Relaxed point defects in C2H3ON2 (Cmcm)

Each is one defect in a periodic cell, named by the atoms that it adds and removes. Nearby atoms may have rearranged, and its site needn't be the most stable one. Unless it was free, the lattice is the bulk crystal's, which may come from another functional.

O in place of one C atom (C31H48N32O17, charge +2), loosely relaxed in r2SCAN+rVV10:
128
Lattice="7.4033 -6.9974 0 -7.4033 -6.9974 0 0 0 -10.5477" pbc="T T T"
O 3.887 -5.492 -10.205
O 0.116 -2.046 -10.17
O -0.143 -9.052 -10.132
O -3.745 -5.447 -10.107
C 0.085 -5.618 -9.867
C 3.692 -9.1 -9.83
C -3.747 -8.921 -9.811
H 5.434 -5.966 -9.815
C 0.078 -12.638 -9.726
H 2.127 -5.956 -9.583
H 1.503 -2.207 -9.559
H -1.747 -9.386 -9.528
H 1.631 -9.387 -9.507
H -1.97 -5.851 -9.506
H -5.2 -5.677 -9.513
H -1.663 -2.376 -9.492
N -2.725 -9.459 -9.153
N 6.263 -6.066 -9.156
N -1.015 -5.961 -9.152
N 2.583 -9.451 -9.127
N 4.799 -9.376 -9.09
N 1.202 -5.921 -9.146
N -6.172 -5.84 -9.073
N -4.968 -9.04 -8.976
H -5.152 -8.124 -8.531
H 2.269 -3.965 -8.086
H 2.49 -11.121 -7.867
C -3.081 -10.064 -7.881
C 2.91 -10.116 -7.884
H -1.116 -7.646 -7.904
H 1.324 -7.633 -7.935
O -6.215 -6.692 -7.946
C -0.685 -6.644 -7.92
C 0.88 -6.638 -7.926
H 4.731 -6.461 -7.926
C 5.797 -6.236 -7.927
H -2.471 -4.092 -7.881
C -2.928 -3.1 -7.876
C 2.764 -3.02 -7.852
H -2.698 -11.084 -7.845
N -6.15 -5.959 -6.753
N 2.564 -9.402 -6.675
N 4.786 -9.394 -6.656
N -2.717 -9.3 -6.715
N 6.274 -6.086 -6.706
N -1.008 -5.924 -6.71
N 1.21 -5.937 -6.703
N 2.465 -2.497 -6.573
H 1.61 -9.36 -6.29
H -1.756 -9.267 -6.324
H 2.142 -5.955 -6.28
H -1.953 -5.889 -6.315
H -5.178 -5.807 -6.321
H -1.67 -2.333 -6.258
H 1.503 -2.375 -6.193
C 0.101 -12.704 -6.121
C 3.671 -9.075 -5.954
H 5.447 -6 -6.037
C 0.098 -5.609 -5.986
C -3.809 -9.06 -5.931
O -0.104 -9.049 -5.674
O -3.723 -5.522 -5.713
O 3.914 -5.567 -5.625
O -0.054 -1.957 -5.633
O 0.063 -12.173 -5.008
O 3.657 -8.56 -4.813
O -3.79 -8.535 -4.806
O 0.099 -5.101 -4.845
C -0.062 -8.484 -4.553
C -3.678 -4.982 -4.574
C 3.835 -4.949 -4.53
C -0.073 -1.388 -4.514
H 1.704 -11.58 -4.266
H -1.605 -4.799 -4.269
H -1.558 -11.488 -4.227
H 2.013 -8.312 -4.245
H 5.255 -8.207 -4.182
H -5.425 -8.064 -4.2
H -2.094 -8.061 -4.235
H 1.753 -4.812 -4.248
N -2.508 -11.422 -3.867
N -1.136 -8.01 -3.874
N -2.551 -4.727 -3.867
N -4.758 -4.559 -3.874
N 1.068 -8.252 -3.837
N 6.211 -8.069 -3.815
N -6.382 -7.949 -3.846
N 2.698 -4.682 -3.85
C 3.01 -10.867 -2.659
C -2.899 -10.73 -2.662
H 2.636 -9.844 -2.666
H -2.539 -9.702 -2.673
C -2.834 -3.982 -2.652
C 2.944 -3.878 -2.666
H -2.317 -3.022 -2.669
H 2.403 -2.931 -2.722
C 0.798 -7.496 -2.631
C -0.758 -7.363 -2.638
C 6.521 -7.375 -2.586
C -6.724 -7.256 -2.628
H 1.328 -6.542 -2.64
H -1.119 -6.337 -2.612
H -6.345 -6.233 -2.636
H 5.998 -6.417 -2.54
N -2.518 -11.399 -1.437
N 1.056 -8.213 -1.394
N -1.148 -8.076 -1.438
N -6.323 -7.94 -1.421
N -2.559 -4.682 -1.407
N 2.678 -4.553 -1.408
N -4.768 -4.548 -1.436
N -1.121 -1.142 -1.369
H -1.569 -11.463 -1.071
H -5.361 -7.997 -1.082
H 1.727 -4.758 -1.06
H 1.696 -11.538 -1.041
H 2.001 -8.318 -1
H 5.336 -8.311 -0.988
H -2.084 -8.028 -1.039
H -1.612 -4.77 -1.011
C 3.815 -4.876 -0.756
C -0.079 -8.493 -0.711
C -3.691 -4.934 -0.712
C 0.03 -1.436 -0.728
O 0.082 -5.108 -0.461
O 3.692 -8.595 -0.428
O -3.773 -8.368 -0.355
O 0.039 -12.095 -0.286

O in place of one C atom (C31H48N32O17, charge -2), loosely relaxed in r2SCAN+rVV10:
128
Lattice="7.4033 -6.9974 0 -7.4033 -6.9974 0 0 0 -10.5477" pbc="T T T"
O -0.037 -8.919 -10.1
O 3.605 -5.633 -10.108
O -3.608 -5.469 -10.066
O -0.054 -2.051 -10.103
H -1.34 -12.58 -10.001
C 3.663 -9.154 -9.819
C -3.736 -9.072 -9.812
C 0.019 -5.522 -9.768
H 1.618 -9.482 -9.515
H -1.694 -9.349 -9.497
H -5.301 -5.837 -9.451
H -2.058 -5.805 -9.494
H 2.097 -5.834 -9.518
H -1.679 -2.418 -9.505
H 1.609 -2.419 -9.527
O 0.366 -11.817 -9.351
N -6.302 -6.103 -9.36
N -0.966 -12.24 -9.106
N 2.558 -9.472 -9.096
N 4.776 -9.472 -9.107
N -2.63 -9.325 -9.065
N -1.098 -5.892 -9.087
N 1.135 -5.876 -9.08
N 2.559 -2.474 -9.135
H 5.906 -7.177 -8.454
H -6.505 -7.745 -8.12
C -6.73 -6.678 -8.115
C 6.546 -6.35 -8.141
H -2.5 -11.086 -7.958
H 2.463 -11.174 -7.869
C 2.896 -10.174 -7.878
C -2.954 -10.1 -7.883
H -1.211 -7.63 -7.917
H 1.241 -7.636 -7.945
C -0.766 -6.634 -7.896
C 0.802 -6.638 -7.899
H -2.49 -4.147 -7.853
C -2.941 -3.155 -7.876
C 2.888 -3.105 -7.882
H 2.451 -4.103 -7.824
N -6.311 -6.041 -6.863
N 6.284 -5.946 -6.784
N 2.563 -9.465 -6.656
N 4.777 -9.408 -6.673
N -4.836 -9.325 -6.695
N -2.626 -9.45 -6.633
N -1.083 -5.959 -6.65
N 1.136 -5.989 -6.644
H -5.365 -6.048 -6.469
H 5.35 -5.746 -6.398
H 1.616 -9.408 -6.255
H -2.037 -5.864 -6.266
H 2.092 -5.858 -6.282
H -1.678 -2.299 -6.29
H 1.624 -2.275 -6.285
H -1.677 -9.387 -6.239
C 0.023 -12.695 -6.096
C -3.728 -9.051 -5.954
C 3.668 -9.076 -5.968
C 0.03 -5.626 -5.949
O -3.697 -5.515 -5.678
O 3.746 -5.402 -5.686
O -0.027 -9.033 -5.605
O -0.034 -1.958 -5.623
O 0.067 -12.232 -4.937
O 3.668 -8.506 -4.853
O -3.729 -8.519 -4.821
O 0.037 -5.073 -4.825
C -0.023 -8.445 -4.493
C -3.703 -4.98 -4.535
C 3.76 -4.902 -4.526
C -0.026 -1.409 -4.492
H -1.645 -4.66 -4.257
H -2.079 -8.171 -4.18
H 2.035 -8.182 -4.192
H -5.369 -8.136 -4.191
H 5.332 -8.142 -4.168
H 1.704 -4.623 -4.232
H -1.592 -11.769 -4.134
H 1.657 -11.841 -4.147
N -2.593 -4.54 -3.888
N 2.652 -4.487 -3.866
N 1.086 -8.077 -3.811
N -1.125 -8.048 -3.817
N -4.792 -4.743 -3.775
N 4.856 -4.682 -3.769
N -1.129 -1.106 -3.76
N 1.082 -1.022 -3.821
H 2.459 -10.006 -2.615
C -6.636 -7.391 -2.556
C 6.611 -7.351 -2.56
C -0.798 -7.322 -2.604
C 0.767 -7.335 -2.606
H -1.238 -6.326 -2.622
H 1.224 -6.344 -2.629
H 6.195 -6.344 -2.581
C -2.908 -3.937 -2.603
C 2.966 -3.916 -2.564
H -2.493 -2.928 -2.555
C -2.875 -11.002 -2.503
C 2.931 -10.99 -2.549
H -2.383 -10.026 -2.504
H -6.172 -6.408 -2.457
H 2.572 -2.9 -2.504
O 0.017 -11.131 -1.952
H -0.768 -11.372 -1.415
H 0.819 -11.351 -1.421
N -1.13 -7.995 -1.373
N 1.08 -8 -1.365
N -2.556 -4.717 -1.446
N 2.587 -4.712 -1.434
N 1.069 -1.225 -1.405
N 6.266 -8.005 -1.317
N 4.856 -4.737 -1.302
N -4.83 -4.642 -1.312
H -5.401 -8.214 -0.97
H 2.031 -8.159 -1.011
H -2.083 -8.1 -1.006
H 5.307 -8.121 -0.964
H -1.645 -4.63 -0.987
H 1.67 -4.629 -0.986
C -0.028 -8.372 -0.678
C 3.722 -5.064 -0.692
C -3.71 -4.973 -0.694
C -0.043 -1.472 -0.668
O 3.667 -8.643 -0.411
O -3.737 -8.55 -0.4
O 0.013 -4.942 -0.328

O in place of one C atom (C31H48N32O17, charge +1, atomic moments summing to 0.6 μB), loosely relaxed in r2SCAN+rVV10:
128
Lattice="7.4033 -6.9974 0 -7.4033 -6.9974 0 0 0 -10.5477" pbc="T T T"
O 3.772 -5.423 -10.178
O 0.146 -2.062 -10.154
O -0.134 -9.023 -10.137
O -3.686 -5.476 -10.128
C 0.075 -5.595 -9.86
C 0.026 -12.636 -9.75
C 3.69 -9.14 -9.816
C -3.739 -8.9 -9.802
H 5.43 -5.886 -9.779
H 2.132 -5.878 -9.569
H 1.496 -2.167 -9.565
H -1.761 -9.422 -9.53
H 1.627 -9.415 -9.512
H -1.983 -5.841 -9.514
H -5.277 -5.675 -9.535
H -1.66 -2.396 -9.449
N -2.736 -9.474 -9.155
N -1.027 -5.956 -9.157
N 6.267 -6.021 -9.186
N 1.193 -5.903 -9.15
N 1.198 -12.75 -9.057
N 2.572 -9.469 -9.115
N -2.615 -2.48 -9.094
N -4.961 -9.008 -8.971
H -5.149 -8.092 -8.526
H 2.227 -3.938 -8.091
O -6.191 -6.656 -7.96
H -2.731 -11.132 -7.874
H 2.433 -11.14 -7.857
C 2.887 -10.152 -7.878
C -3.096 -10.103 -7.893
H -1.111 -7.64 -7.906
H 1.334 -7.606 -7.935
H 4.929 -6.939 -7.926
C -0.687 -6.634 -7.922
C 0.879 -6.615 -7.927
C 5.943 -6.561 -7.936
H -2.522 -4.173 -7.859
C -2.954 -3.171 -7.867
C 2.751 -3.01 -7.856
N 4.772 -9.463 -6.651
N -2.711 -9.355 -6.718
N 2.557 -9.413 -6.679
N -6.166 -5.96 -6.743
N 6.282 -5.972 -6.714
N -1.02 -5.918 -6.71
N 1.2 -5.911 -6.704
N 2.469 -2.479 -6.578
H 1.608 -9.369 -6.282
H -1.749 -9.329 -6.335
H -5.224 -5.856 -6.304
H -1.967 -5.881 -6.31
H 2.143 -5.87 -6.295
H -1.677 -2.348 -6.285
H 1.511 -2.34 -6.196
C 0.06 -12.709 -6.112
H 5.453 -5.836 -6.11
C 3.667 -9.095 -5.961
C 0.087 -5.58 -5.998
C -3.793 -9.075 -5.936
O -0.089 -9.012 -5.673
O -3.657 -5.563 -5.695
O 3.792 -5.479 -5.642
O -0.051 -1.967 -5.643
O 0.093 -12.212 -4.958
O 0.081 -5.047 -4.865
O -3.756 -8.551 -4.809
O 3.666 -8.549 -4.832
C -0.046 -8.448 -4.553
C -3.654 -5 -4.572
C 3.783 -4.899 -4.532
C -0.068 -1.413 -4.519
H 1.699 -11.724 -4.277
H -1.596 -4.714 -4.264
H -1.566 -11.601 -4.235
H 2.027 -8.265 -4.245
H 5.268 -8.197 -4.2
H -5.422 -8.073 -4.214
H -2.079 -8.052 -4.234
H 1.722 -4.664 -4.223
N -2.514 -11.483 -3.862
N -1.122 -7.982 -3.873
N -2.546 -4.663 -3.867
N -4.761 -4.636 -3.881
N 1.082 -8.197 -3.836
N 6.22 -8.099 -3.812
N 2.671 -4.568 -3.831
N 1.03 -1.01 -3.834
C 2.966 -10.918 -2.667
C -2.848 -10.763 -2.654
H 2.527 -9.921 -2.678
H -2.405 -9.767 -2.662
H -6.343 -6.272 -2.651
C -2.873 -3.931 -2.658
C 2.988 -3.778 -2.659
H -2.422 -2.94 -2.678
H 2.536 -2.788 -2.722
C 0.804 -7.453 -2.625
C 6.533 -7.413 -2.581
C -6.716 -7.295 -2.627
C -0.753 -7.33 -2.638
H 1.326 -6.493 -2.629
H -1.123 -6.306 -2.613
H 6.01 -6.457 -2.522
N -2.526 -11.465 -1.428
N 1.072 -8.175 -1.394
N -6.306 -7.96 -1.412
N -1.135 -8.042 -1.436
N -4.773 -4.619 -1.443
N -2.557 -4.616 -1.419
N 2.662 -4.414 -1.397
N -1.099 -1.198 -1.37
H -1.578 -11.582 -1.051
H -5.347 -7.981 -1.061
H 1.703 -4.615 -1.073
H 1.685 -11.672 -1.044
H 2.015 -8.289 -0.998
H 5.364 -8.335 -0.963
H -2.072 -8.006 -1.036
H -1.606 -4.685 -1.028
C -0.065 -8.463 -0.713
C -3.672 -4.945 -0.723
C 3.769 -4.832 -0.735
C 0.052 -1.458 -0.716
O 3.706 -8.61 -0.404
O 0.069 -5.062 -0.446
O 0.053 -12.111 -0.344
O -3.749 -8.336 -0.342

O in place of one C atom (C31H48N32O17, charge -1, atomic moments summing to 0.7 μB), loosely relaxed in r2SCAN+rVV10:
128
Lattice="7.4033 -6.9974 0 -7.4033 -6.9974 0 0 0 -10.5477" pbc="T T T"
O -0.036 -8.951 -10.096
O 3.638 -5.586 -10.123
O -3.598 -5.444 -10.065
O -0.065 -2.089 -10.14
H -1.366 -12.609 -10.002
C -3.741 -9.084 -9.807
C 3.662 -9.136 -9.812
C 0.022 -5.598 -9.773
H -1.697 -9.363 -9.484
H 1.613 -9.446 -9.5
H -5.301 -5.875 -9.463
H 2.087 -5.875 -9.487
H -2.041 -5.848 -9.47
H -1.683 -2.407 -9.505
H 1.602 -2.421 -9.528
O 0.375 -11.864 -9.423
N -6.297 -6.147 -9.385
N -0.954 -12.256 -9.127
N 2.559 -9.455 -9.089
N 4.772 -9.463 -9.104
N -2.638 -9.349 -9.063
N -1.087 -5.952 -9.079
N 1.135 -5.933 -9.072
N 2.552 -2.483 -9.134
H 5.929 -7.187 -8.449
H -6.487 -7.742 -8.075
C -6.714 -6.676 -8.113
C 6.563 -6.353 -8.141
H -2.517 -11.114 -7.961
H 2.451 -11.165 -7.873
C 2.89 -10.168 -7.872
C -2.966 -10.126 -7.882
H -1.206 -7.655 -7.858
H 1.247 -7.664 -7.887
C -0.76 -6.66 -7.864
C 0.807 -6.668 -7.868
H -2.493 -4.141 -7.851
C -2.946 -3.149 -7.872
C 2.876 -3.122 -7.882
H 2.428 -4.115 -7.826
N -6.31 -5.988 -6.881
N 6.288 -5.942 -6.793
N 4.775 -9.408 -6.667
N -4.842 -9.346 -6.692
N -2.631 -9.486 -6.629
N 2.561 -9.467 -6.647
N 1.135 -5.981 -6.635
N -1.08 -5.946 -6.641
H -5.373 -6.032 -6.471
H 5.357 -5.756 -6.404
H 2.087 -5.881 -6.259
H -1.675 -2.289 -6.295
H 1.616 -2.287 -6.287
H -1.679 -9.422 -6.239
H 1.615 -9.423 -6.243
H -2.03 -5.873 -6.249
C 0.02 -12.661 -6.107
C -3.731 -9.085 -5.953
C 3.666 -9.088 -5.957
C 0.032 -5.607 -5.941
O 3.75 -5.435 -5.657
O -0.033 -9.036 -5.602
O -3.707 -5.524 -5.638
O -0.033 -1.949 -5.65
O 0.071 -12.198 -4.947
O -3.728 -8.555 -4.816
O 3.669 -8.527 -4.836
O 0.032 -5.042 -4.822
C -0.029 -8.461 -4.486
C -3.702 -4.976 -4.508
C 3.752 -4.923 -4.51
C -0.022 -1.408 -4.517
H -2.086 -8.179 -4.179
H 2.028 -8.189 -4.184
H -5.364 -8.134 -4.219
H 5.339 -8.134 -4.186
H -1.638 -4.671 -4.239
H 1.69 -4.657 -4.227
H 1.65 -11.752 -4.135
H -1.597 -11.693 -4.128
N -6.317 -8.011 -3.85
N -1.133 -8.063 -3.808
N 1.079 -8.09 -3.8
N -4.793 -4.643 -3.78
N -2.578 -4.614 -3.827
N 2.632 -4.581 -3.823
N 4.846 -4.607 -3.774
N -1.121 -1.113 -3.773
C 2.966 -10.927 -2.561
H 2.498 -9.937 -2.553
C -6.628 -7.401 -2.578
C 0.758 -7.351 -2.595
C -0.809 -7.341 -2.595
C 6.619 -7.347 -2.58
H 1.205 -6.356 -2.626
H -1.246 -6.342 -2.614
H 6.217 -6.335 -2.623
C -2.879 -3.886 -2.609
C 2.937 -3.886 -2.585
H -2.447 -2.884 -2.638
H 2.512 -2.881 -2.592
C -2.909 -10.933 -2.529
H -2.438 -9.946 -2.495
H -6.158 -6.422 -2.465
O 0.03 -11.114 -2.006
H -0.752 -11.33 -1.465
H 0.811 -11.338 -1.459
N -1.136 -8.021 -1.365
N 1.074 -8.016 -1.355
N -2.534 -4.558 -1.385
N 2.583 -4.59 -1.385
N 1.066 -1.255 -1.436
N 6.27 -7.983 -1.329
N 4.842 -4.678 -1.336
N -4.788 -4.631 -1.344
H -5.408 -8.249 -0.993
H 2.027 -8.167 -0.999
H -2.088 -8.131 -0.995
H 5.309 -8.119 -0.986
H 1.628 -4.658 -1.002
H -1.581 -4.637 -0.997
C -0.032 -8.395 -0.669
C 3.697 -4.998 -0.685
C -3.653 -4.926 -0.67
C -0.047 -1.488 -0.693
O 3.664 -8.618 -0.406
O -3.74 -8.548 -0.392
O 0.02 -5.053 -0.354

O in place of one H atom (C32H47N32O17, charge +1), loosely relaxed in r2SCAN+rVV10:
128
Lattice="7.4033 -6.9974 0 -7.4033 -6.9974 0 0 0 -10.5477" pbc="T T T"
O 0.009 -8.995 -10.163
O -3.689 -5.471 -10.146
O 3.677 -5.42 -10.124
O -0.03 -1.974 -10.131
C -0.011 -12.601 -9.833
C -3.695 -9.058 -9.841
C 3.691 -9.133 -9.803
C -0.008 -5.566 -9.848
H 1.632 -9.399 -9.453
H -1.638 -9.345 -9.532
H -5.362 -5.904 -9.525
H -2.047 -5.901 -9.526
H 2.091 -5.755 -9.519
H 5.329 -5.841 -9.508
H -1.64 -2.363 -9.502
H 1.652 -2.335 -9.518
N -1.122 -12.933 -9.128
N 2.597 -9.61 -9.145
N -4.801 -9.402 -9.131
N -2.587 -9.399 -9.136
N -6.309 -5.966 -9.132
N -1.091 -5.959 -9.134
N 1.125 -5.851 -9.134
N -2.597 -2.51 -9.127
H 2.526 -11.313 -7.921
H -2.46 -11.096 -7.906
C 2.945 -10.309 -7.922
C -2.909 -10.102 -7.912
H -6.206 -7.657 -7.896
H -1.108 -7.664 -7.9
O 1.57 -7.695 -7.908
H 6.149 -7.632 -7.899
C -6.641 -6.657 -7.905
C -0.735 -6.64 -7.906
C 0.848 -6.571 -7.904
C 6.601 -6.639 -7.904
H -2.41 -4.227 -7.925
H 2.5 -4.115 -7.92
C -2.898 -3.253 -7.922
C 2.93 -3.114 -7.914
N -1.122 -12.924 -6.686
N 1.095 -12.94 -6.69
N 2.599 -9.611 -6.695
N -4.803 -9.418 -6.689
N -2.59 -9.388 -6.692
N -1.094 -5.933 -6.693
N 1.123 -5.827 -6.691
N -2.594 -2.515 -6.715
H 1.634 -9.404 -6.381
H -1.642 -9.339 -6.291
H -5.363 -5.891 -6.291
H -2.047 -5.89 -6.294
H 5.33 -5.834 -6.305
H 2.086 -5.733 -6.304
H -1.639 -2.372 -6.337
H 1.648 -2.345 -6.307
C -0.011 -12.585 -5.985
C -3.7 -9.06 -5.981
C 3.694 -9.138 -6.035
C -0.01 -5.543 -5.977
O 0.01 -8.998 -5.664
O -3.694 -5.477 -5.662
O 3.68 -5.411 -5.696
O -0.031 -1.964 -5.7
O 3.675 -8.519 -4.953
O -0.005 -12.041 -4.856
O -3.707 -8.521 -4.85
O -0.026 -5.003 -4.852
C 0.004 -8.425 -4.553
C 3.694 -4.877 -4.561
C -0.024 -1.423 -4.568
C -3.713 -4.907 -4.548
H -1.646 -11.627 -4.25
H -5.366 -8.152 -4.253
H 2.053 -8.121 -4.264
H 5.33 -8.121 -4.266
H 1.623 -11.649 -4.244
H -2.055 -8.146 -4.234
H -1.661 -4.608 -4.228
H 1.642 -4.588 -4.235
N 2.577 -11.551 -3.857
N -1.101 -8.056 -3.854
N 1.11 -8.05 -3.858
N 2.592 -4.526 -3.85
N 4.806 -4.545 -3.86
N -1.131 -1.08 -3.858
N 1.084 -1.077 -3.867
N -2.615 -4.525 -3.847
H -1.222 -6.336 -2.651
C -2.911 -10.843 -2.632
C 2.888 -10.845 -2.632
H -2.452 -9.853 -2.624
H 2.42 -9.856 -2.629
C -6.64 -7.375 -2.64
C 6.602 -7.366 -2.639
C -0.778 -7.333 -2.642
C 0.789 -7.336 -2.642
H -6.189 -6.381 -2.634
H 6.163 -6.366 -2.643
H 1.238 -6.339 -2.638
C -2.952 -3.815 -2.633
C 2.928 -3.82 -2.633
H -2.521 -2.811 -2.643
H 2.499 -2.816 -2.638
N 1.109 -8.05 -1.424
N -1.101 -8.03 -1.416
N -4.825 -4.56 -1.408
N 4.805 -4.567 -1.416
N -2.612 -4.498 -1.404
N 2.59 -4.516 -1.412
N -1.131 -1.071 -1.416
N 1.084 -1.095 -1.423
H 1.625 -11.657 -1.021
H -1.649 -11.644 -1.021
H -5.368 -8.158 -1.03
H -2.058 -8.136 -1.042
H 2.054 -8.126 -1.02
H 5.33 -8.113 -1.011
H -1.657 -4.6 -1.036
H 1.638 -4.586 -1.033
C 0.003 -8.417 -0.723
C -3.709 -4.9 -0.712
C 3.691 -4.883 -0.71
C -0.024 -1.429 -0.714
O -0.004 -12.057 -0.414
O -3.699 -8.519 -0.425
O -0.024 -5.025 -0.424
O 3.669 -8.51 -0.335

O in place of one H atom (C32H47N32O17, charge -1), loosely relaxed in r2SCAN+rVV10:
128
Lattice="7.4033 -6.9974 0 -7.4033 -6.9974 0 0 0 -10.5477" pbc="T T T"
O -0.107 -9.048 -10.187
O -3.765 -5.541 -10.159
O 0.052 -1.96 -10.153
O 3.684 -5.406 -10.15
C -0.062 -12.6 -9.831
C 3.808 -9.182 -9.784
C -3.698 -9.048 -9.836
C -0.033 -5.535 -9.838
H -2.075 -5.907 -9.552
H -1.633 -9.295 -9.539
H -5.409 -5.87 -9.514
H 2.014 -5.763 -9.535
H 5.28 -5.849 -9.523
H -1.526 -2.463 -9.536
H 1.656 -2.349 -9.53
N 1.042 -12.959 -9.132
N 2.702 -9.642 -9.14
N -4.801 -9.404 -9.13
N -2.589 -9.375 -9.134
H 1.9 -8.988 -9.055
N -1.136 -5.919 -9.139
N 6.229 -5.944 -9.133
N 1.075 -5.772 -9.122
N -2.467 -2.569 -9.133
H 2.68 -11.337 -7.909
H -2.443 -11.074 -7.911
C 3.082 -10.325 -7.91
C -2.903 -10.084 -7.911
H -6.253 -7.662 -7.911
O 1.46 -7.72 -7.911
H -1.183 -7.625 -7.912
H 6.095 -7.643 -7.911
C -6.689 -6.663 -7.91
C 6.55 -6.65 -7.913
C -0.789 -6.609 -7.912
C 0.802 -6.591 -7.909
H -2.29 -4.263 -7.912
H 2.501 -4.11 -7.91
C -2.769 -3.287 -7.911
C 2.934 -3.111 -7.91
H 1.897 -8.982 -6.771
N 1.041 -12.961 -6.685
N 2.697 -9.64 -6.682
N -4.804 -9.402 -6.693
N -2.585 -9.377 -6.688
N -1.137 -5.92 -6.684
N 6.233 -5.942 -6.692
N 1.074 -5.77 -6.699
N -2.465 -2.571 -6.688
H -1.629 -9.298 -6.282
H -5.41 -5.871 -6.304
H -2.076 -5.908 -6.271
H 2.013 -5.762 -6.285
H 5.284 -5.848 -6.301
H -1.524 -2.464 -6.286
H 1.652 -2.349 -6.292
C -0.062 -12.599 -5.986
C 3.807 -9.184 -6.045
C -3.698 -9.05 -5.992
C -0.035 -5.534 -5.985
O -3.765 -5.542 -5.662
O 3.685 -5.406 -5.676
O 0.051 -1.96 -5.665
O -0.105 -9.05 -5.629
O 3.788 -8.533 -4.97
O -0.061 -12.059 -4.855
O -3.711 -8.514 -4.856
O -0.065 -5.023 -4.828
C -3.761 -4.965 -4.551
C 3.668 -4.852 -4.554
C -0.042 -8.454 -4.543
C 0.028 -1.398 -4.545
H 1.597 -11.622 -4.267
H 2.032 -8.256 -4.302
H 5.362 -8.166 -4.279
H -1.684 -11.565 -4.24
H -5.323 -8.086 -4.237
H -2.066 -8.038 -4.204
H -1.695 -4.704 -4.244
H 1.596 -4.624 -4.239
N -2.635 -11.478 -3.855
N 1.109 -8.183 -3.858
N -6.278 -8.001 -3.855
N -1.105 -7.966 -3.851
N -4.864 -4.598 -3.853
N -2.649 -4.613 -3.857
N 2.55 -4.518 -3.858
N -1.098 -1.086 -3.859
C 2.869 -10.887 -2.635
C -2.972 -10.773 -2.638
H 2.428 -9.891 -2.635
H -2.549 -9.768 -2.638
C 0.851 -7.442 -2.639
C 6.608 -7.363 -2.64
C -6.631 -7.303 -2.638
C -0.711 -7.288 -2.639
H 1.384 -6.49 -2.64
H 6.133 -6.38 -2.639
H -6.22 -6.295 -2.639
H -1.048 -6.252 -2.64
C -2.968 -3.901 -2.638
C 2.862 -3.807 -2.637
H -2.516 -2.908 -2.639
H 2.403 -2.819 -2.636
N -2.634 -11.476 -1.422
N 1.105 -8.179 -1.417
N -6.281 -7.999 -1.418
N -1.102 -7.964 -1.425
N -4.866 -4.6 -1.419
N -2.649 -4.61 -1.417
N 2.549 -4.521 -1.417
N -1.095 -1.086 -1.419
H -2.063 -8.037 -1.073
H -1.684 -11.565 -1.036
H 1.596 -11.623 -1.005
H 2.028 -8.253 -0.973
H 5.365 -8.166 -1
H -5.326 -8.085 -1.037
H -1.695 -4.703 -1.031
H 1.595 -4.626 -1.036
C -0.042 -8.453 -0.727
C -3.76 -4.964 -0.723
C 3.668 -4.852 -0.724
C 0.028 -1.398 -0.726
O -0.063 -12.06 -0.415
O -3.711 -8.512 -0.424
O -0.064 -5.024 -0.446
O 3.788 -8.531 -0.311
